Relaxed structures: TiIr2

In TiIr2, every Ti atom was replaced by Mn, Zr or Hf. Each began in the structure of TiIr2, and the atoms and the lattice relaxed within its symmetry.

TiIr2 (Cmmm), relaxed in LDA (VASP):
{"group": "Cmmm", "cell": {"a": 3.828, "b": 11.763, "c": 3.766}, "sites": [["Ir", "2a", 0, 0, 0], ["Ir", "2c", 0, 0.5, 0.5], ["Ir", "4j", 0, 0.1662, 0.5], ["Ti", "4i", 0, 0.3436, 0]]}

TiIr2 (Cmmm), relaxed in r2SCAN+rVV10 (our DFT code):
{"group": "Cmmm", "cell": {"a": 3.856, "b": 11.854, "c": 3.778}, "sites": [["Ir", "2a", 0, 0, 0], ["Ir", "2c", 0, 0.5, 0.5], ["Ir", "4j", 0, 0.1658, 0.5], ["Ti", "4i", 0, 0.344, 0]]}

TiIr2 (Cmmm), relaxed in HISS (our DFT code):
{"group": "Cmmm", "cell": {"a": 3.849, "b": 11.831, "c": 3.74}, "sites": [["Ir", "2a", 0, 0, 0], ["Ir", "2c", 0, 0.5, 0.5], ["Ir", "4j", 0, 0.1655, 0.5], ["Ti", "4i", 0, 0.3444, 0]]}

MnIr2 (Cmmm), spin-polarized, relaxed in PBEsol (our DFT code):
{"group": "Cmmm", "cell": {"a": 3.769, "b": 11.327, "c": 3.71}, "sites": [["Ir", "2a", 0, 0, 0], ["Ir", "2c", 0, 0.5, 0.5], ["Ir", "4j", 0, 0.1689, 0.5], ["Mn", "4i", 0, 0.3368, 0]]}

MnIr2 (Cmmm), spin-polarized, relaxed in LDA (VASP) (doubtful):
{"group": "Cmmm", "cell": {"a": 3.73, "b": 11.14, "c": 3.695}, "sites": [["Ir", "2a", 0, 0, 0], ["Ir", "2c", 0, 0.5, 0.5], ["Ir", "4j", 0, 0.1702, 0.5], ["Mn", "4i", 0, 0.3303, 0]]}

MnIr2 (Cmmm), spin-polarized, relaxed in r2SCAN+rVV10 (our DFT code):
{"group": "Cmmm", "cell": {"a": 3.817, "b": 11.575, "c": 3.735}, "sites": [["Ir", "2a", 0, 0, 0], ["Ir", "2c", 0, 0.5, 0.5], ["Ir", "4j", 0, 0.1669, 0.5], ["Mn", "4i", 0, 0.3393, 0]]}

ZrIr2 (Cmmm), relaxed in r2SCAN (our DFT code):
{"group": "Cmmm", "cell": {"a": 3.991, "b": 12.42, "c": 3.923}, "sites": [["Ir", "2a", 0, 0, 0], ["Ir", "2c", 0, 0.5, 0.5], ["Ir", "4j", 0, 0.1634, 0.5], ["Zr", "4i", 0, 0.3468, 0]]}

ZrIr2 (Cmmm), relaxed in PBEsol (our DFT code):
{"group": "Cmmm", "cell": {"a": 3.963, "b": 12.316, "c": 3.91}, "sites": [["Ir", "2a", 0, 0, 0], ["Ir", "2c", 0, 0.5, 0.5], ["Ir", "4j", 0, 0.1633, 0.5], ["Zr", "4i", 0, 0.3463, 0]]}

ZrIr2 (Cmmm), relaxed in LDA (VASP):
{"group": "Cmmm", "cell": {"a": 3.948, "b": 12.275, "c": 3.895}, "sites": [["Ir", "2a", 0, 0, 0], ["Ir", "2c", 0, 0.5, 0.5], ["Ir", "4j", 0, 0.1636, 0.5], ["Zr", "4i", 0, 0.3462, 0]]}

ZrIr2 (Cmmm), relaxed in r2SCAN+rVV10 (our DFT code):
{"group": "Cmmm", "cell": {"a": 3.979, "b": 12.376, "c": 3.912}, "sites": [["Ir", "2a", 0, 0, 0], ["Ir", "2c", 0, 0.5, 0.5], ["Ir", "4j", 0, 0.1634, 0.5], ["Zr", "4i", 0, 0.3466, 0]]}

ZrIr2 (Cmmm), relaxed in HISS (our DFT code):
{"group": "Cmmm", "cell": {"a": 3.969, "b": 12.339, "c": 3.892}, "sites": [["Ir", "2a", 0, 0, 0], ["Ir", "2c", 0, 0.5, 0.5], ["Ir", "4j", 0, 0.1631, 0.5], ["Zr", "4i", 0, 0.3472, 0]]}

HfIr2 (Cmmm), relaxed in PBEsol (our DFT code):
{"group": "Cmmm", "cell": {"a": 3.958, "b": 12.26, "c": 3.887}, "sites": [["Hf", "4i", 0, 0.3458, 0], ["Ir", "2a", 0, 0, 0], ["Ir", "2c", 0, 0.5, 0.5], ["Ir", "4j", 0, 0.164, 0.5]]}

HfIr2 (Cmmm), relaxed in LDA (VASP):
{"group": "Cmmm", "cell": {"a": 3.936, "b": 12.204, "c": 3.865}, "sites": [["Hf", "4i", 0, 0.3459, 0], ["Ir", "2a", 0, 0, 0], ["Ir", "2c", 0, 0.5, 0.5], ["Ir", "4j", 0, 0.1644, 0.5]]}

HfIr2 (Cmmm), relaxed in r2SCAN+rVV10 (our DFT code):
{"group": "Cmmm", "cell": {"a": 3.97, "b": 12.304, "c": 3.883}, "sites": [["Hf", "4i", 0, 0.346, 0], ["Ir", "2a", 0, 0, 0], ["Ir", "2c", 0, 0.5, 0.5], ["Ir", "4j", 0, 0.1641, 0.5]]}

HfIr2 (Cmmm), relaxed in HSE06 (our DFT code):
{"group": "Cmmm", "cell": {"a": 3.978, "b": 12.324, "c": 3.884}, "sites": [["Hf", "4i", 0, 0.3468, 0], ["Ir", "2a", 0, 0, 0], ["Ir", "2c", 0, 0.5, 0.5], ["Ir", "4j", 0, 0.1639, 0.5]]}

HfIr2 (Cmmm), relaxed in HISS (our DFT code):
{"group": "Cmmm", "cell": {"a": 3.972, "b": 12.29, "c": 3.867}, "sites": [["Hf", "4i", 0, 0.3467, 0], ["Ir", "2a", 0, 0, 0], ["Ir", "2c", 0, 0.5, 0.5], ["Ir", "4j", 0, 0.1638, 0.5]]}

ZrIr2 (Cmmm), held on the lattice of TiIr2, relaxed in r2SCAN (our DFT code):
{"group": "Cmmm", "cell": {"a": 3.867, "b": 11.889, "c": 3.788}, "sites": [["Ir", "2a", 0, 0, 0], ["Ir", "2c", 0, 0.5, 0.5], ["Ir", "4j", 0, 0.1642, 0.5], ["Zr", "4i", 0, 0.3443, 0]]}

ZrIr2 (Cmmm), held on the lattice of TiIr2, relaxed in PBEsol (our DFT code):
{"group": "Cmmm", "cell": {"a": 3.842, "b": 11.81, "c": 3.781}, "sites": [["Ir", "2a", 0, 0, 0], ["Ir", "2c", 0, 0.5, 0.5], ["Ir", "4j", 0, 0.1642, 0.5], ["Zr", "4i", 0, 0.3439, 0]]}

ZrIr2 (Cmmm), held on the lattice of TiIr2, relaxed in LDA (VASP):
{"group": "Cmmm", "cell": {"a": 3.828, "b": 11.763, "c": 3.766}, "sites": [["Ir", "2a", 0, 0, 0], ["Ir", "2c", 0, 0.5, 0.5], ["Ir", "4j", 0, 0.1644, 0.5], ["Zr", "4i", 0, 0.3437, 0]]}

ZrIr2 (Cmmm), held on the lattice of TiIr2, relaxed in r2SCAN+rVV10 (our DFT code):
{"group": "Cmmm", "cell": {"a": 3.856, "b": 11.854, "c": 3.778}, "sites": [["Ir", "2a", 0, 0, 0], ["Ir", "2c", 0, 0.5, 0.5], ["Ir", "4j", 0, 0.1642, 0.5], ["Zr", "4i", 0, 0.3441, 0]]}

ZrIr2 (Cmmm), held on the lattice of TiIr2, relaxed in HISS (our DFT code):
{"group": "Cmmm", "cell": {"a": 3.85, "b": 11.832, "c": 3.74}, "sites": [["Ir", "2a", 0, 0, 0], ["Ir", "2c", 0, 0.5, 0.5], ["Ir", "4j", 0, 0.1641, 0.5], ["Zr", "4i", 0, 0.3446, 0]]}
